Relaxed structures: In(101) on PbWO4(001) (scheelite structure)

The metal film is strained to fit the substrate, and the learned potential PET-MAD placed it. DFT then relaxed the substrate's upper half and the film's two nearest planes, with the rest of the film rigid.

The substrate's slab alone (48 O, 12 Pb and 12 W atoms), relaxed in r2SCAN+rVV10:
72
Lattice="5.4524 0 0 0 16.3571 0 0 0 33.2523" pbc="T T F"
O 4.527 1.806 5.535
O 0.745 4.11 5.5
O 4.527 7.258 5.535
O 0.745 9.562 5.5
O 4.527 12.71 5.535
O 0.745 15.014 5.5
Pb 2.811 0.134 6.462
W 0.048 2.879 6.525
Pb 2.811 5.586 6.462
W 0.048 8.331 6.525
Pb 2.811 11.039 6.462
W 0.048 13.783 6.525
O 1.441 1.945 7.264
O 1.441 7.397 7.264
O 1.441 12.85 7.264
O 4.336 3.741 7.633
O 4.336 9.194 7.633
O 4.336 14.646 7.633
O 4.264 0.895 8.341
O 4.264 6.348 8.341
O 4.264 11.8 8.341
O 1.381 4.74 8.387
O 1.381 10.192 8.387
O 1.381 15.645 8.387
W 0.021 5.449 9.331
W 0.021 10.901 9.331
W 0.021 16.353 9.331
Pb 2.777 2.765 9.351
Pb 2.777 8.217 9.351
Pb 2.777 13.67 9.351
O 0.785 1.264 10.332
O 4.668 4.189 10.332
O 0.785 6.716 10.332
O 4.668 9.641 10.332
O 0.785 12.168 10.332
O 4.668 15.094 10.332
O 3.503 1.223 11.367
O 3.502 6.675 11.367
O 3.502 12.128 11.367
O 1.994 4.252 11.457
O 1.996 9.702 11.457
O 1.993 15.157 11.456
Pb 5.433 2.709 12.343
Pb 5.432 8.162 12.341
Pb 5.433 13.614 12.342
W 2.75 0.042 12.467
W 2.75 5.494 12.468
W 2.75 10.947 12.467
O 1.366 0.783 13.374
O 3.988 4.551 13.404
O 1.364 6.235 13.375
O 3.988 10.005 13.405
O 1.361 11.684 13.371
O 3.988 15.457 13.404
O 3.854 1.686 14.042
O 3.85 7.137 14.036
O 3.849 12.592 14.035
O 1.327 3.553 14.426
O 1.325 9 14.431
O 1.327 14.456 14.429
W 2.7 2.575 15.154
W 2.698 8.022 15.153
W 2.702 13.481 15.155
Pb 5.396 5.329 15.255
Pb 5.39 10.776 15.256
Pb 5.394 16.233 15.26
O 1.995 1.372 16.2
O 3.692 3.619 16.152
O 1.997 6.816 16.198
O 3.692 9.064 16.15
O 1.999 12.274 16.198
O 3.696 14.524 16.151

The strained film alone (40 In atoms), relaxed in r2SCAN+rVV10:
40
Lattice="5.4524 0 0 0 16.3571 0 0 0 33.2523" pbc="T T F"
In 1.909 5.782 18.843
In 4.645 0.875 18.873
In 1.918 2.506 18.899
In 4.636 4.149 18.857
In 4.64 7.414 18.873
In 1.917 9.057 18.908
In 4.644 10.689 18.863
In 1.916 12.321 18.852
In 4.646 13.956 18.869
In 1.92 15.595 18.879
In 2.795 0.918 21.637
In 0.068 2.56 21.634
In 2.798 4.199 21.631
In 0.071 5.825 21.622
In 2.788 7.454 21.629
In 0.057 9.099 21.632
In 2.791 10.738 21.633
In 0.071 12.371 21.628
In 2.796 14.002 21.629
In 0.068 15.639 21.631
In 2.844 0.841 24.631
In 0.118 2.477 24.631
In 2.844 4.112 24.631
In 0.118 5.748 24.631
In 2.844 7.384 24.631
In 0.118 9.019 24.631
In 2.844 10.655 24.631
In 0.118 12.291 24.631
In 2.844 13.927 24.631
In 0.118 15.562 24.631
In 0.939 1 27.331
In 3.665 2.636 27.331
In 0.939 4.271 27.331
In 3.665 5.907 27.331
In 0.939 7.543 27.331
In 3.665 9.178 27.331
In 0.939 10.814 27.331
In 3.665 12.45 27.331
In 0.939 14.085 27.331
In 3.665 15.721 27.331

The substrate's slab alone (48 O, 12 Pb and 12 W atoms), relaxed in r2SCAN+rVV10:
72
Lattice="5.4524 0 0 0 16.3571 0 0 0 33.2523" pbc="T T F"
O 4.527 1.806 5.535
O 0.745 4.11 5.5
O 4.527 7.258 5.535
O 0.745 9.562 5.5
O 4.527 12.71 5.535
O 0.745 15.014 5.5
Pb 2.811 0.134 6.462
W 0.048 2.879 6.525
Pb 2.811 5.586 6.462
W 0.048 8.331 6.525
Pb 2.811 11.039 6.462
W 0.048 13.783 6.525
O 1.441 1.945 7.264
O 1.441 7.397 7.264
O 1.441 12.85 7.264
O 4.336 3.741 7.633
O 4.336 9.194 7.633
O 4.336 14.646 7.633
O 4.264 0.895 8.341
O 4.264 6.348 8.341
O 4.264 11.8 8.341
O 1.381 4.74 8.387
O 1.381 10.192 8.387
O 1.381 15.645 8.387
W 0.021 5.449 9.331
W 0.021 10.901 9.331
W 0.021 16.353 9.331
Pb 2.777 2.765 9.351
Pb 2.777 8.217 9.351
Pb 2.777 13.67 9.351
O 0.785 1.264 10.332
O 4.668 4.189 10.332
O 0.785 6.716 10.332
O 4.668 9.641 10.332
O 0.785 12.168 10.332
O 4.668 15.094 10.332
O 3.474 1.213 11.445
O 1.965 4.238 11.387
O 3.474 6.665 11.445
O 1.965 9.691 11.387
O 3.474 12.118 11.445
O 1.965 15.143 11.387
Pb 0.038 13.653 12.35
Pb 0.038 2.748 12.35
Pb 0.038 8.201 12.35
W 2.726 5.43 12.467
W 2.726 10.882 12.467
W 2.726 16.335 12.467
O 1.477 0.898 13.409
O 4.097 4.669 13.376
O 1.477 6.35 13.409
O 4.097 10.121 13.376
O 1.477 11.802 13.409
O 4.097 15.573 13.376
O 1.581 3.751 14.092
O 1.581 9.203 14.092
O 1.581 14.656 14.092
O 4.117 1.883 14.386
O 4.117 7.336 14.386
O 4.117 12.788 14.386
W 2.762 2.846 15.162
W 2.762 8.299 15.162
W 2.762 13.751 15.162
Pb 0.061 0.1 15.258
Pb 0.061 5.552 15.258
Pb 0.061 11.004 15.258
O 1.806 1.781 16.169
O 3.501 4.034 16.206
O 1.806 7.233 16.169
O 3.501 9.486 16.206
O 1.806 12.686 16.169
O 3.501 14.939 16.206

The strained film alone (40 In atoms), relaxed in r2SCAN+rVV10:
40
Lattice="5.4524 0 0 0 16.3571 0 0 0 33.2523" pbc="T T F"
In 4.773 1.442 18.219
In 2.047 3.078 18.219
In 4.773 4.713 18.219
In 2.047 6.349 18.219
In 4.773 7.985 18.219
In 2.047 9.621 18.219
In 4.773 11.256 18.219
In 2.047 12.892 18.219
In 4.773 14.528 18.219
In 2.047 16.163 18.219
In 2.882 1.545 21.041
In 0.155 3.181 21.041
In 2.882 4.817 21.041
In 0.155 6.452 21.041
In 2.882 8.088 21.041
In 0.155 9.724 21.041
In 2.882 11.359 21.041
In 0.155 12.995 21.041
In 2.882 14.631 21.041
In 0.155 16.267 21.041
In 3.713 0.079 23.811
In 0.987 1.714 23.811
In 3.713 3.35 23.811
In 0.987 4.986 23.811
In 3.713 6.621 23.811
In 0.987 8.257 23.811
In 3.713 9.893 23.811
In 0.987 11.528 23.811
In 3.713 13.164 23.811
In 0.987 14.8 23.811
In 1.808 0.238 26.51
In 4.534 1.873 26.51
In 1.808 3.509 26.51
In 4.534 5.145 26.51
In 1.808 6.78 26.51
In 4.534 8.416 26.51
In 1.808 10.052 26.51
In 4.534 11.687 26.51
In 1.808 13.323 26.51
In 4.534 14.959 26.51
